Relaxed point defects in AgBa2TaO5 (Cmcm)

Each is one defect in a periodic cell, named by the atoms that it adds and removes. Nearby atoms may have rearranged, and its site needn't be the most stable one. Unless it was free, the lattice is the bulk crystal's, which may come from another functional.

Ag in place of one O atom (Ag9Ba16O39Ta8, charge +1), loosely relaxed in r2SCAN:
72
Lattice="0 8.0555 -7.8445 0 8.0555 7.8445 9.2436 0 -7.8445" pbc="T T T"
Ag 9.243 8.108 -11.905
Ta 9.243 4.061 -11.783
O 6.559 8.085 -11.798
O 9.236 6.044 -11.475
Ba 6.942 6.1 -9.897
O 9.232 11.555 -9.864
O 9.229 3.735 -9.777
O 4.618 7.763 -9.799
Ba 6.88 10.071 -9.801
O 9.241 13.938 -8.346
O 4.67 10.028 -8.077
O 6.667 8.035 -7.91
Ta 4.669 8.047 -7.839
O 2.726 8.056 -7.755
O 7.256 12.058 -7.846
O 7.355 3.851 -7.748
O 4.694 6.076 -7.572
O 9.241 10.116 -7.477
Ba 2.298 6.105 -5.941
O 4.793 8.33 -5.87
Ba 7.048 10.069 -5.872
Ba 6.945 14.162 -5.943
Ba 6.497 2.152 -5.774
Ba 6.873 6.083 -5.849
Ba 2.744 10.202 -5.775
O 0.028 10.164 -4.53
O 4.648 6.084 -4.168
O 4.625 14.139 -4.169
O 2.687 8.069 -3.992
O 7.262 4.015 -3.939
O 1.979 4.071 -3.905
Ta 4.675 8.043 -3.907
O 6.648 8.038 -3.856
O 1.983 12.092 -3.908
O 7.265 12.122 -3.938
Ag 4.501 4.045 -3.836
Ag 4.735 12.101 -3.831
O 4.586 1.967 -3.669
Ag 9.238 8.08 -3.724
O 4.636 10.026 -3.657
O 9.23 5.958 -3.55
Ba 2.3 6.112 -2.054
Ba 6.894 5.982 -1.978
O 4.589 7.771 -1.958
Ba 2.356 10.057 -1.962
Ba 2.328 14.055 -1.974
Ba 2.354 2.032 -1.924
Ba 6.875 10.106 -1.924
Ag 9.215 8.004 -0.792
O 0.013 6.069 -0.421
O 4.575 10.029 -0.218
Ag 4.67 4.042 -0.066
Ta -0.001 12.063 -0.053
Ag 4.564 12.103 -0.058
Ta 0.001 4.248 -0.024
O 2.577 8.034 -0.043
Ta 4.571 8.045 0.003
O 6.521 8.033 0.037
Ag 0.002 8.108 -0.035
O 1.988 12.051 -0.034
O 1.891 3.845 0.072
O 4.554 6.072 0.259
Ag -0.001 1.521 1.159
O 0.013 4.564 1.939
O 0.019 12.44 1.937
Ba 2.382 6.076 1.993
O 4.488 8.314 1.972
Ba 2.199 10.068 1.973
O 0.009 10.158 3.648
Ta 0 4.051 3.894
Ta 4.567 8.039 3.94
O 2.595 8.025 3.956

Ag in place of one O atom (Ag9Ba16O39Ta8, charge +3), loosely relaxed in r2SCAN:
72
Lattice="0 8.0555 -7.8445 0 8.0555 7.8445 9.2436 0 -7.8445" pbc="T T T"
O 9.242 10.205 -12.366
Ag 9.24 8.139 -11.949
O 9.238 6.065 -11.577
O 6.541 8.103 -11.618
Ba 6.924 6.118 -9.965
O 9.235 11.553 -9.876
O 9.225 3.83 -9.769
O 4.324 7.896 -9.807
Ba 6.855 10.105 -9.808
O 4.472 10.041 -8.002
Ta 9.225 4.352 -7.877
O 6.426 8.025 -7.945
Ta 4.532 8.072 -7.865
O 7.253 12.007 -7.853
O 2.264 8.126 -7.837
O 7.465 3.672 -7.688
O 4.421 6.097 -7.704
O 9.234 10.053 -7.461
O 9.236 4.749 -5.903
Ba 6.733 6.025 -5.873
Ba 2.264 6.081 -5.924
O 4.513 8.184 -5.902
Ba 7.034 10.071 -5.859
Ba 6.974 14.132 -5.92
Ba 6.502 2.124 -5.694
Ba 2.78 10.193 -5.678
O 4.603 6.068 -4.067
O 6.648 7.993 -4.121
O 4.657 14.12 -4.05
Ta -0.001 4.069 -3.951
O 7.267 4.061 -3.957
Ta 9.24 4.13 -3.958
O 1.975 4.079 -3.911
Ta 4.698 8.024 -3.908
O 1.971 12.12 -3.948
O 7.267 12.126 -3.941
O 4.512 1.956 -3.769
Ag 4.497 4.027 -3.817
O 2.708 8.095 -3.798
Ag 9.242 8.056 -3.754
Ag 4.748 12.084 -3.784
O 4.727 10.013 -3.735
O 9.24 5.987 -3.436
Ba 2.329 6.121 -2.123
Ba 2.301 2.02 -2.003
Ba 6.95 5.989 -1.97
O 4.904 7.88 -1.96
Ba 2.38 10.102 -1.963
Ba 6.935 10.08 -1.996
Ba 2.293 14.043 -1.967
O 0.037 6.161 -0.495
Ag 9.236 7.95 -0.353
O 0.009 13.874 -0.423
Ag 4.694 4.041 -0.086
O 2.813 8.037 -0.077
O 4.771 10.034 -0.149
Ta 0.001 12.007 -0.066
Ag 4.549 12.099 -0.081
Ag 0 8.114 -0.036
Ta 4.706 8.069 -0.018
O 6.983 8.118 -0.013
O 1.991 11.989 -0.028
O 4.792 6.086 0.133
O 1.697 3.567 0.174
Ag 0.041 1.83 1.189
O 4.771 8.155 1.942
O 0.015 12.326 1.937
Ba 2.498 6.021 1.969
Ba 2.214 10.08 1.985
O 2.603 7.983 3.701
O 0.008 10.138 3.772
Ta 4.553 8.023 3.934

Ag in place of one O atom (Ag9Ba16O39Ta8, charge -1), relaxed in r2SCAN:
72
Lattice="0 8.0555 -7.8445 0 8.0555 7.8445 9.2436 0 -7.8445" pbc="T T T"
Ag 9.242 8.273 -14.951
Ag 9.238 7.983 -12.331
Ta 4.653 8.056 -11.756
O 6.636 8.023 -11.7
O 9.241 5.92 -11.221
O 9.227 3.535 -9.752
Ba 6.946 6.094 -9.848
O 4.645 7.782 -9.795
Ba 7.06 10.089 -9.78
O 9.229 12.259 -9.819
O 4.78 10.037 -8.075
O 9.224 14.141 -7.968
Ta 9.241 4.065 -7.861
O 6.712 8.024 -7.86
O 7.31 3.81 -7.815
O 2.758 8.091 -7.83
Ta 4.694 8.063 -7.836
Ag 4.71 12.108 -7.821
O 7.256 12.143 -7.818
O 4.721 6.096 -7.566
Ba 2.322 6.088 -5.897
O 4.687 8.351 -5.871
Ba 6.96 10.117 -5.904
Ba 6.923 14.135 -5.902
Ba 6.885 2.002 -5.811
Ba 6.872 6.045 -5.827
Ba 2.357 10.06 -5.813
O 4.596 6.105 -4.201
O 4.663 14.158 -4.197
Ag 4.558 12.103 -3.958
Ta 0.002 4.022 -3.881
O 1.991 4.03 -3.872
Ag 4.69 4.052 -3.931
O 7.263 4.076 -3.945
O 2.608 8.023 -3.885
Ta 4.589 8.06 -3.915
O 6.556 8.103 -3.869
Ta 0.001 12.045 -3.939
O 1.981 12.134 -3.924
O 7.26 12.083 -3.9
O 4.754 1.981 -3.686
O 4.483 10.04 -3.67
O 0.004 10.145 -3.623
Ba 2.64 2.143 -1.977
Ba 2.292 6.098 -2.002
O 4.554 7.795 -1.951
Ba 6.597 10.196 -1.971
Ba 7.099 6.192 -1.929
Ba 2.191 10.09 -1.946
Ba 2.125 14.259 -1.933
Ag 9.24 8.717 -1.795
O 4.454 10.047 -0.221
O 0.003 5.921 -0.059
O 1.929 3.812 0.008
O 2.531 8.027 0.02
Ta 4.552 8.063 0.01
O 6.487 8.102 -0.024
Ag 4.536 12.114 0.025
Ta 0.001 12.232 0.034
O 1.987 12.158 -0.004
O 0.002 10.216 0.109
O 4.534 6.1 0.259
Ag 0.004 8.083 0.307
O 0.008 3.67 1.903
Ba 2.289 10.118 1.944
Ba 2.381 6.038 2.021
O 4.597 8.339 1.972
O 0.021 12.481 2.013
O 0.006 10.156 3.417
Ag 0.002 8.072 3.458
O 0.001 5.993 3.566
O 2.687 8.097 3.935

Ag in place of one O atom (Ag9Ba16O39Ta8, charge +2, atomic moments summing to 0.7 μB), loosely relaxed in r2SCAN:
72
Lattice="0 8.0555 -7.8445 0 8.0555 7.8445 9.2436 0 -7.8445" pbc="T T T"
Ag 9.24 8.141 -11.94
O 6.573 8.095 -11.719
O 9.235 6.057 -11.523
Ba 6.93 6.125 -9.932
O 9.232 11.555 -9.87
O 9.226 3.765 -9.758
O 4.523 7.788 -9.797
Ba 6.857 10.078 -9.782
O 4.613 10.044 -8.072
Ta 9.242 4.292 -7.85
O 6.568 8.022 -7.908
O 2.599 8.122 -7.765
Ta 4.597 8.069 -7.841
O 7.257 12.033 -7.844
O 7.432 3.709 -7.691
O 4.561 6.09 -7.588
Ba 2.258 6.099 -5.945
Ba 6.795 6.082 -5.864
O 4.697 8.317 -5.874
Ba 7.046 10.062 -5.865
Ba 6.981 14.151 -5.95
Ba 6.522 2.153 -5.72
Ba 2.747 10.223 -5.72
O 0.019 10.2 -4.649
O 4.616 6.084 -4.15
O 4.659 14.137 -4.146
Ag 4.48 4.041 -3.86
O 7.271 4.03 -3.931
Ta 0.003 4.065 -3.931
O 1.98 4.077 -3.893
Ta 4.672 8.044 -3.908
O 6.642 8.016 -3.94
O 2.675 8.085 -3.918
O 1.974 12.104 -3.903
O 7.27 12.124 -3.932
Ag 4.749 12.1 -3.838
O 4.566 1.966 -3.684
Ag 9.237 8.068 -3.737
O 4.66 10.027 -3.664
O 9.227 5.977 -3.466
Ba 2.312 6.134 -2.093
Ba 2.355 2.039 -1.962
Ba 6.855 5.947 -1.984
O 4.679 7.789 -1.957
Ba 6.863 10.129 -1.968
Ba 2.342 14.04 -1.965
Ba 2.38 10.076 -1.941
Ag 9.148 7.95 -0.901
O 0.011 6.102 -0.452
O 0.001 13.941 -0.386
O 4.642 10.042 -0.208
Ta 0 12.04 -0.06
Ag 4.682 4.048 -0.047
O 2.683 8.031 -0.036
Ag 0 8.106 -0.036
Ta 4.652 8.066 0
O 6.663 8.089 0.006
O 1.988 12.031 -0.034
Ag 4.561 12.109 -0.038
O 1.806 3.699 0.135
O 4.671 6.083 0.237
O 0.004 10.087 0.362
Ag 0.029 1.409 1.141
O 0.02 12.356 1.947
O 0.009 4.693 1.954
Ba 2.457 6.072 1.98
O 4.603 8.286 1.967
Ba 2.21 10.07 1.979
O 0.012 10.139 3.72
Ta 0.002 4.1 3.885
O 2.606 8.005 3.867
Ta 4.573 8.038 3.939

Ag in place of one Ba atom (Ag9Ba15O40Ta8, charge -1), loosely relaxed in r2SCAN:
72
Lattice="0 8.0555 -7.8445 0 8.0555 7.8445 9.2436 0 -7.8445" pbc="T T T"
Ta 9.241 4.044 -11.764
Ag 9.194 8.076 -11.782
O 6.595 8.086 -11.672
O 9.202 6.019 -11.478
O 9.077 3.752 -9.812
Ba 6.92 6.026 -9.804
O 4.481 7.749 -9.803
Ba 6.886 10.109 -9.825
O 9.073 11.813 -9.8
O 4.681 10.028 -8.204
O 9.135 6.023 -8.147
O 9.2 14.076 -8.123
O 6.615 8.059 -7.996
Ag 9.194 0.02 -7.82
Ta 4.638 8.101 -7.829
Ta 9.242 12.101 -7.848
O 7.248 4.021 -7.732
O 2.659 8.118 -7.698
O 7.26 12.087 -7.704
O 4.629 6.109 -7.575
Ba 6.962 2.02 -5.883
Ba 2.397 6.034 -5.887
Ba 6.885 6.075 -5.884
O 4.871 8.331 -5.884
Ag 1.703 9.373 -5.882
Ba 6.999 10.09 -5.883
Ba 6.891 14.113 -5.885
O 4.625 6.109 -4.2
O 0.029 10.152 -4.166
O 4.672 14.144 -4.213
O 2.659 8.118 -4.07
O 7.26 12.089 -4.062
O 7.246 4.025 -4.037
Ta 4.598 0.01 -3.912
Ag 4.591 4.044 -3.89
Ta 4.64 8.102 -3.939
Ag 4.606 12.076 -3.912
O 1.972 4.055 -3.799
O 6.614 8.057 -3.771
O 1.943 12.221 -3.72
O 4.568 1.97 -3.632
O 9.138 6.025 -3.61
O 4.678 10.03 -3.558
Ba 2.331 10.109 -2.101
Ba 6.922 6.027 -1.961
Ba 2.216 6.128 -1.983
O 4.478 7.752 -1.965
Ba 6.885 10.108 -1.944
Ba 2.213 14.186 -1.934
Ba 2.33 2.053 -1.818
O 4.567 10.026 -0.279
O 1.946 4.165 -0.201
O 6.594 8.089 -0.097
O 1.972 12.112 -0.124
Ag 4.608 4.02 -0.016
Ta 0.003 4.064 0.014
Ag 0 8.078 -0.001
Ta 4.597 8.065 -0.009
Ag 4.59 12.099 -0.028
O 2.631 8.018 0.125
O 0.032 2.095 0.241
O 4.673 6.088 0.278
O 0.023 10.138 0.297
O 0.092 4.411 1.962
Ba 2.456 5.912 1.958
O 4.734 8.367 1.961
Ba 2.275 10.066 1.96
O 0.143 12.422 1.961
O 0.024 10.137 3.612
O 2.632 8.017 3.798
Ta 0.001 4.066 3.908
Ag 0 8.078 3.919

Ag in place of one Ta atom (Ag9Ba16O40Ta7, charge -4), loosely relaxed in r2SCAN:
72
Lattice="0 8.0555 -7.8445 0 8.0555 7.8445 9.2436 0 -7.8445" pbc="T T T"
Ag 9.239 7.883 -15.508
Ta 4.649 8.059 -11.77
O 6.647 8.062 -11.749
O 9.224 5.923 -11.489
O 9.223 3.432 -10.004
O 4.681 7.659 -9.816
Ba 6.928 10.059 -9.841
O 9.223 11.663 -9.757
Ba 7.092 5.976 -9.727
O 9.226 6.283 -8.377
O 4.831 9.966 -8.205
Ag 9.242 4.016 -7.855
O 2.653 8.192 -7.933
O 6.791 4.025 -7.82
O 6.592 7.92 -7.759
Ta 4.621 8.053 -7.845
Ag 4.708 12.087 -7.818
O 7.251 12.092 -7.825
Ta 9.242 12.088 -7.843
O 4.419 6.144 -7.473
O 9.241 10.167 -7.446
Ba 7.114 2.07 -5.961
Ba 6.924 5.944 -5.987
Ba 2.149 10.133 -5.956
O 4.562 8.452 -5.872
Ba 6.939 10.025 -5.923
Ba 2.319 6.05 -5.849
Ba 6.941 14.116 -5.842
O 4.623 6.096 -4.295
O 4.658 14.155 -4.292
O 0.019 10.178 -4.177
O 7.243 12.03 -4.072
O 1.998 3.991 -4.03
Ag 4.624 4.028 -3.924
Ta 9.242 4.102 -3.882
Ag -0.001 8.05 -3.923
O 2.595 8.044 -3.941
Ta 4.591 8.05 -3.919
O 6.56 8.078 -3.885
Ag 9.242 8.057 -3.939
Ag 4.619 12.084 -3.924
O 7.244 4.062 -3.819
O 2 12.136 -3.774
O 4.576 10.012 -3.556
O 4.627 1.96 -3.549
O 9.231 6.047 -3.377
O 4.517 7.632 -1.967
Ba 2.298 10.048 -2.004
Ba 2.332 2.111 -1.865
Ba 2.129 5.983 -1.879
Ba 6.935 6.075 -1.933
Ba 6.884 10.173 -1.879
Ba 2.298 14.148 -1.927
O 4.402 9.961 -0.389
O 0 14.007 -0.417
Ag 0.003 8.226 -0.167
O 6.587 8.194 -0.134
O 2.451 4.03 -0.026
Ta 4.619 8.054 0
O 1.99 12.083 -0.021
Ag 4.532 12.08 -0.02
O 2.651 7.917 0.133
O 4.833 6.151 0.394
O 0.017 1.764 0.565
Ba 2.341 5.939 1.872
Ba 2.312 10.038 1.925
O 0.019 12.522 1.912
O 4.725 8.48 1.968
O 0.02 4.584 2.147
O 0.011 10.066 3.343
O 2.682 8.043 3.889
Ta 0 12.001 3.878

Ag in place of one Ta atom (Ag9Ba16O40Ta7, charge -2), relaxed in r2SCAN:
72
Lattice="0 8.0555 -7.8445 0 8.0555 7.8445 9.2436 0 -7.8445" pbc="T T T"
Ag 9.243 8.053 -11.764
O 6.604 8.063 -11.749
O 9.23 5.977 -11.461
O 9.219 3.55 -9.946
O 4.623 7.714 -9.808
Ba 6.868 10.078 -9.83
O 9.219 11.626 -9.768
Ba 7.089 6.035 -9.748
O 9.228 6.278 -8.271
O 9.226 13.983 -8.309
O 4.569 10.027 -8.153
Ag 4.686 4.027 -7.839
O 7.146 4.031 -7.825
O 2.657 8.007 -7.844
Ta 4.622 8.055 -7.845
O 6.587 8.103 -7.849
O 7.231 12.073 -7.822
Ta 9.242 12.084 -7.845
O 4.676 6.083 -7.536
Ba 7.108 2.011 -5.938
Ba 2.375 6.038 -5.859
Ba 7.002 6.036 -5.933
O 4.621 8.395 -5.883
Ba 2.151 10.073 -5.94
Ba 6.947 10.064 -5.873
Ba 6.881 14.103 -5.864
O 4.666 6.093 -4.264
O 4.604 14.152 -4.263
O 0.011 10.13 -4.219
O 1.991 4.026 -3.978
O 7.248 12.073 -4.025
Ta 9.24 12.063 -3.95
Ta 4.621 0.002 -3.924
Ag 4.621 4.028 -3.923
O 7.25 4.029 -3.871
O 2.638 8.048 -3.942
Ta 4.621 8.053 -3.921
O 6.608 8.063 -3.892
Ta 0.001 12.101 -3.897
Ag 4.621 12.083 -3.922
O 1.994 12.093 -3.821
O 4.577 1.962 -3.582
O 4.637 10.013 -3.582
O 9.232 6.003 -3.472
Ba 6.934 6.033 -1.975
O 4.568 7.7 -1.96
Ba 2.359 10.067 -1.981
Ba 2.294 14.099 -1.973
Ba 2.246 2.021 -1.915
Ba 2.134 6.041 -1.905
Ba 6.969 10.083 -1.916
O 4.621 10.026 -0.326
Ag -0.001 4.025 -0.004
O 2.096 4.022 -0.021
Ag 4.555 4.028 -0.008
O 6.586 8.033 -0.049
O 2.654 8.077 0.044
Ta 4.62 8.055 0
Ag -0.001 8.216 0.001
O 2.01 12.095 -0.02
Ag -0.001 15.95 0.004
O 4.617 6.084 0.327
O 0.013 1.774 0.437
O 0.015 10.186 0.458
Ba 2.268 6.03 1.914
O 0.022 12.547 1.922
O 4.673 8.409 1.959
Ba 2.309 10.072 1.973
O 0.024 4.491 2.097
O 0.01 10.108 3.462
O 2.635 8.047 3.893
Ag 0 8.056 3.916

Ag in place of one Ta atom (Ag9Ba16O40Ta7, charge -3, atomic moments summing to 1 μB), loosely relaxed in r2SCAN:
72
Lattice="0 8.0555 -7.8445 0 8.0555 7.8445 9.2436 0 -7.8445" pbc="T T T"
Ta 4.629 8.056 -11.769
O 6.617 8.062 -11.74
O 9.229 5.963 -11.479
O 9.217 3.541 -9.959
O 4.64 7.685 -9.812
Ba 6.883 10.068 -9.834
O 9.212 11.621 -9.761
Ba 7.1 6.008 -9.738
O 9.225 6.307 -8.319
O 9.224 13.983 -8.31
O 4.679 10.001 -8.187
O 2.653 8.078 -7.876
O 6.947 4.032 -7.822
O 6.589 8.033 -7.817
Ta 4.62 8.055 -7.845
O 7.241 12.073 -7.814
Ag 9.234 15.921 -7.754
O 4.566 6.109 -7.503
Ba 7.119 2.036 -5.951
Ba 6.973 6 -5.968
Ba 2.143 10.101 -5.951
Ba 2.362 6.043 -5.857
O 4.603 8.425 -5.878
Ba 6.946 10.05 -5.884
Ba 6.902 14.109 -5.853
O 4.658 6.096 -4.276
O 4.622 14.152 -4.279
O 0.015 10.145 -4.204
O 7.249 12.058 -4.058
O 1.994 4.014 -3.998
O 2.625 8.047 -3.951
Ag 4.622 4.028 -3.923
O 7.247 4.041 -3.85
Ta 9.241 4.063 -3.888
Ag 0 8.054 -3.922
Ta 4.613 8.054 -3.921
O 6.593 8.071 -3.88
Ag 4.62 12.083 -3.922
O 1.992 12.108 -3.789
O 4.585 1.959 -3.569
O 4.617 10.015 -3.566
O 9.228 6.016 -3.445
Ba 6.927 6.046 -1.968
O 4.532 7.673 -1.964
Ba 2.338 10.057 -1.991
Ba 2.294 14.116 -1.961
Ba 2.273 2.054 -1.878
Ba 2.122 6.018 -1.89
Ba 6.937 10.127 -1.895
O 4.512 10 -0.351
O 6.585 8.111 -0.101
Ag 0.007 8.243 -0.083
Ag -0.001 4.024 -0.003
O 2.295 4.021 -0.025
Ag 4.628 4.029 -0.005
Ta 4.62 8.055 -0.001
Ta -0.001 12.084 0
O 2.001 12.095 -0.029
Ag 4.614 12.081 0.004
O 2.654 7.999 0.098
O 4.727 6.11 0.35
O 0.015 1.745 0.486
O 0.018 10.185 0.459
Ba 2.3 5.984 1.89
O 0.029 12.55 1.915
O 4.709 8.437 1.963
Ba 2.317 10.064 1.964
O 0.026 4.503 2.111
O 0.014 10.095 3.434
O 2.65 8.041 3.881
Ag -0.001 8.056 3.917
Ta 0 12.046 3.887

Ba in place of one O atom (Ag8Ba17O39Ta8, charge +4), loosely relaxed in r2SCAN:
72
Lattice="0 8.0555 -7.8445 0 8.0555 7.8445 9.2436 0 -7.8445" pbc="T T T"
Ag 9.242 8.257 -11.854
O 6.521 8.021 -11.772
O 9.23 6.157 -11.64
Ba 6.975 6.196 -9.948
O 9.235 11.827 -9.889
O 9.192 4.077 -9.82
O 4.455 7.937 -9.842
Ba 6.935 10.147 -9.823
O 4.583 10.108 -8.066
O 9.237 14.141 -8.052
O 6.593 8.196 -7.978
Ta 9.235 4.19 -7.857
Ta 4.635 8.151 -7.906
O 7.259 12.157 -7.901
O 7.698 3.154 -7.759
O 4.84 6.116 -7.78
O 2.611 8.038 -7.775
O 9.236 10.134 -7.782
Ba 7.019 10.137 -5.985
Ba 2.899 5.925 -5.937
Ba 6.97 6.244 -5.861
Ag 0.001 6.367 -5.937
O 4.69 8.236 -5.93
Ba 6.353 13.986 -5.937
Ba 6.664 2.047 -5.683
Ba 2.585 10.11 -5.693
O 0.005 10.256 -4.51
O 4.822 6.126 -4.091
O 4.444 14.181 -4.077
O 7.274 4.122 -4.017
O 1.971 4.162 -3.973
O 2.725 8.009 -3.965
O 6.675 8.199 -4.02
O 1.975 12.175 -3.996
O 7.267 12.199 -4.021
Ta 4.702 8.098 -3.941
Ta 9.242 12.103 -3.942
O 4.642 2.025 -3.78
Ag 4.722 4.09 -3.789
O 4.592 10.078 -3.767
Ag 4.523 12.145 -3.778
O 9.241 6.074 -3.581
Ba 2.502 2.154 -2.204
Ba 6.747 10.223 -2.193
Ba 2.275 6.203 -2.113
Ba 6.954 6.079 -1.991
O 4.746 7.923 -1.999
Ba 2.302 10.142 -1.983
Ba 2.285 14.132 -1.994
O 0.043 6.093 -0.316
Ag 4.539 4.092 -0.192
O 4.649 10.107 -0.227
Ag 4.7 12.148 -0.196
Ba 0 0.601 -0.126
Ag 0.003 8.115 -0.112
O 2.65 8.196 -0.102
Ta 4.608 8.155 -0.062
Ta 0 12.087 -0.097
O 1.984 12.155 -0.076
O 6.634 8.056 0.041
O 1.487 3.094 0.051
O 4.418 6.114 0.062
O 0.015 4.654 1.895
O 4.585 8.223 1.916
Ba 2.226 10.138 1.865
O 0.02 12.024 1.918
Ba 2.28 6.249 1.976
Ta 0.002 4.131 3.829
O 2.572 8.194 3.798
Ta 4.543 8.093 3.904
O 0.014 10.174 3.998
Ag 0.001 8.12 4.146

Ba in place of one O atom (Ag8Ba17O39Ta8, charge +3, atomic moments summing to 0.6 μB), loosely relaxed in r2SCAN:
72
Lattice="0 8.0555 -7.8445 0 8.0555 7.8445 9.2436 0 -7.8445" pbc="T T T"
Ta 9.223 4.121 -11.777
O 6.608 7.97 -11.746
Ag 9.237 8.123 -11.488
O 9.221 6.037 -11.289
Ba 6.905 6.132 -9.872
O 9.063 3.714 -9.813
O 4.604 7.894 -9.846
Ba 7.003 10.131 -9.785
O 9.17 12.018 -9.813
O 9.22 14.182 -8.156
O 4.613 10.101 -8.086
Ag 4.633 4.076 -7.886
Ta 9.152 4.118 -7.872
O 2.642 8.037 -7.924
Ta 4.628 8.121 -7.887
O 6.631 8.131 -7.936
O 7.232 12.149 -7.828
Ta 9.23 12.208 -7.843
O 7.319 3.82 -7.7
O 4.751 6.123 -7.701
O 9.232 10.211 -7.644
Ag 0.031 7.244 -6.126
Ba 2.685 5.912 -5.899
Ba 6.929 6.151 -5.872
O 4.68 8.292 -5.924
Ba 7.006 10.11 -5.944
Ba 6.6 13.997 -5.893
Ba 6.953 1.938 -5.726
Ba 2.321 9.996 -5.704
O 4.788 6.111 -4.169
Ag 9.238 8.15 -4.158
O 4.506 14.18 -4.152
O 7.305 4.127 -4.084
Ta 4.644 0.034 -3.952
Ag 4.779 4.059 -3.987
O 2.683 7.951 -3.979
O 0.002 10.188 -3.993
Ag 4.484 12.115 -4.013
O 7.235 12.165 -4.026
O 1.971 4.123 -3.886
Ta 4.655 8.092 -3.949
O 6.628 8.196 -3.864
O 2.002 12.136 -3.889
O 4.804 2.013 -3.795
O 4.495 10.056 -3.768
Ba 2.662 2.204 -2.165
Ba 2.366 6.167 -2.083
Ba 6.56 10.33 -2.139
Ba 6.871 6.025 -2.015
O 4.596 7.864 -2
Ba 2.401 14.076 -2
Ba 2.244 10.128 -1.941
Ba 9.239 8.545 -0.948
O 0.318 5.963 -0.267
O 4.554 10.088 -0.261
O 6.659 8.203 -0.177
Ag 0.026 8.094 -0.077
Ta 4.622 8.139 -0.051
O 1.969 12.155 -0.055
O 1.093 2.635 0.013
Ag 4.609 4.073 -0.036
O 2.654 8.123 0.009
O 4.571 6.108 0.116
O 0.177 4.315 1.911
O 4.724 8.266 1.911
Ba 2.244 10.14 1.89
Ba 2.302 6.198 2.004
O 0.042 12.589 1.956
O 0.017 10.222 3.539
Ta 0.026 4.121 3.915
O 2.662 8.219 3.881
O 0.045 6.11 4.095

Ba in place of one Ag atom (Ag7Ba17O40Ta8, charge +1), loosely relaxed in r2SCAN:
72
Lattice="0 8.0555 -7.8445 0 8.0555 7.8445 9.2436 0 -7.8445" pbc="T T T"
Ta 9.239 4.111 -11.826
O 6.539 8.019 -11.737
Ag 9.229 8.12 -11.643
O 9.219 6.065 -11.465
O 9.21 3.873 -9.867
O 9.227 11.564 -9.861
Ba 6.995 6.069 -9.783
O 4.482 7.771 -9.792
Ba 6.859 10.07 -9.778
O 9.239 13.959 -8.499
O 9.236 6.056 -8.102
O 4.488 10.012 -8.1
O 6.546 8.103 -7.911
O 7.258 4.059 -7.83
Ta 4.584 8.053 -7.841
O 7.264 12.071 -7.845
O 2.548 7.976 -7.716
O 4.664 6.082 -7.594
Ba 0.004 7.868 -7.006
Ba 6.964 6.064 -5.898
O 4.674 8.332 -5.875
Ba 6.995 10.061 -5.889
Ba 6.782 2.124 -5.841
Ba 2.647 5.876 -5.809
Ba 2.464 10.18 -5.842
Ba 6.611 13.944 -5.8
O 0.007 10.074 -4.469
O 4.767 6.077 -4.164
O 4.5 14.133 -4.152
O 7.26 3.98 -3.954
O 2.703 8.002 -3.957
O 7.254 12.081 -3.989
O 1.98 4.048 -3.936
Ta 4.677 8.066 -3.899
O 6.665 8.106 -3.919
Ta -0.001 12.024 -3.946
O 1.984 12.028 -3.909
Ag 4.63 4.039 -3.779
Ag 4.613 12.091 -3.768
O 9.242 5.938 -3.729
O 4.597 1.971 -3.638
O 4.613 10.02 -3.625
Ba 2.256 2.03 -1.965
Ba 6.948 6.013 -2.024
Ba 6.984 10.093 -1.968
Ba 2.289 14.075 -2.024
Ba 2.23 6.088 -1.946
O 4.7 7.751 -1.948
Ba 2.368 10.051 -1.924
O 4.738 10.007 -0.259
Ag 4.577 4.03 -0.105
Ag 4.664 12.085 -0.115
O 0.01 2.086 -0.016
Ta 0.001 4.04 -0.023
O 1.987 4.072 -0.047
Ta 4.658 8.049 0.003
Ag 0 8.097 0.03
O 2.695 8.086 -0.014
Ta 0.003 12.104 -0.045
O 1.988 12.072 -0.043
O 6.699 7.985 0.078
O 4.607 6.078 0.262
O 0.008 10.132 0.354
O 0.033 4.293 1.922
Ba 2.296 6.054 1.94
O 0.024 12.637 1.89
O 4.627 8.326 1.97
Ba 2.26 10.069 1.956
O 0.014 10.187 3.588
Ag 0.006 8.057 3.837
O 2.578 8.094 3.873
Ta 4.565 8.067 3.946
